Relaxed crystal structures

PbS (Cmcm), relaxed in HSE06+D3:
{"group": "Cmcm", "cell": {"a": 4.078, "b": 11.47, "c": 4.207}, "sites": [["Pb", "4c", 0, 0.1254, 0.25], ["S", "4c", 0, 0.3572, 0.25]]}

PbF3 (R-3), relaxed in HSE06+D3:
{"group": "R-3", "cell": {"a": 5.531, "c": 16.33}, "sites": [["Pb", "3a", 0, 0, 0], ["Pb", "3b", 0, 0, 0.5], ["F", "18f", 0.2996, 0.3009, 0.0751]]}

PbF3 (P42/mcm), relaxed in HSE06+D3:
{"group": "P4_2/mcm", "cell": {"a": 5.294, "c": 9.051}, "sites": [["Pb", "2a", 0, 0, 0], ["Pb", "2d", 0.5, 0.5, 0.25], ["F", "4i", 0.2786, 0.2786, 0], ["F", "8o", 0.2021, 0.2021, 0.3461]]}

PbF3 (P42/m), relaxed in HSE06+D3:
{"group": "P4_2/m", "cell": {"a": 5.241, "c": 9.049}, "sites": [["Pb", "2a", 0, 0, 0], ["Pb", "2f", 0.5, 0.5, 0.25], ["F", "4j", 0.2427, 0.3157, 0], ["F", "8k", 0.1626, 0.2388, 0.3461]]}

PbF3 (P-31c), relaxed in HSE06+D3:
{"group": "P-31c", "cell": {"a": 6.366, "c": 8.692}, "sites": [["Pb", "2c", "1/3", "2/3", 0.25], ["Pb", "2a", 0, 0, 0.25], ["F", "12i", 0.3003, 0.3773, 0.1219]]}

PbF3 (Cmme), relaxed in r2SCAN+rVV10:
{"group": "Cmme", "cell": {"a": 7.661, "b": 11.445, "c": 5.195}, "sites": [["Pb", "4a", 0.25, 0, 0], ["Pb", "4g", 0, 0.25, 0.4579], ["F", "8m", 0, 0.0662, 0.1847], ["F", "16o", 0.3123, 0.1343, 0.2576]]}

PbF3 (P2/c), relaxed in HSE06+D3:
{"group": "P2/c", "cell": {"a": 6.655, "b": 5.115, "c": 7.703, "beta": 121.62}, "sites": [["Pb", "2e", 0, 0.0109, 0.25], ["Pb", "2f", 0.5, 0.4664, 0.25], ["F", "4g", 0.1192, 0.1989, 0.0311], ["F", "4g", 0.2406, 0.3109, 0.4077], ["F", "4g", 0.3067, 0.8192, 0.3124]]}

AgPb3F8 (P4/mbm), relaxed in HSE06+D3:
{"group": "P4/mbm", "cell": {"a": 5.859, "c": 11.559}, "sites": [["Ag", "2d", 0, 0.5, 0], ["Pb", "4e", 0, 0, 0.2429], ["Pb", "2c", 0, 0.5, 0.5], ["F", "8k", 0.1818, 0.6818, 0.1241], ["F", "8k", 0.2528, 0.7528, 0.3714]]}

PbF3 (P21/m), relaxed in HSE06+D3:
{"group": "P2_1/m", "cell": {"a": 6.322, "b": 7.172, "c": 4.995, "beta": 86.95}, "sites": [["Pb", "2e", 0.3719, 0.25, 0.0524], ["Pb", "2e", 0.857, 0.25, 0.4743], ["F", "2e", 0.5069, 0.25, 0.669], ["F", "2e", 0.0843, 0.25, 0.875], ["F", "4f", 0.2003, 0.0679, 0.317], ["F", "4f", 0.6282, 0.0755, 0.152]]}

PbF3 (Pmn21), relaxed in HSE06+D3:
{"group": "Pmn2_1", "cell": {"a": 7.267, "b": 6.27, "c": 5}, "sites": [["Pb", "2a", 0, 0.1049, 0.052], ["Pb", "2a", 0, 0.6199, 0.4678], ["F", "2a", 0, 0.2549, 0.6873], ["F", "2a", 0, 0.8024, 0.8926], ["F", "4b", 0.1788, 0.9479, 0.3222], ["F", "4b", 0.1777, 0.3592, 0.1515]]}
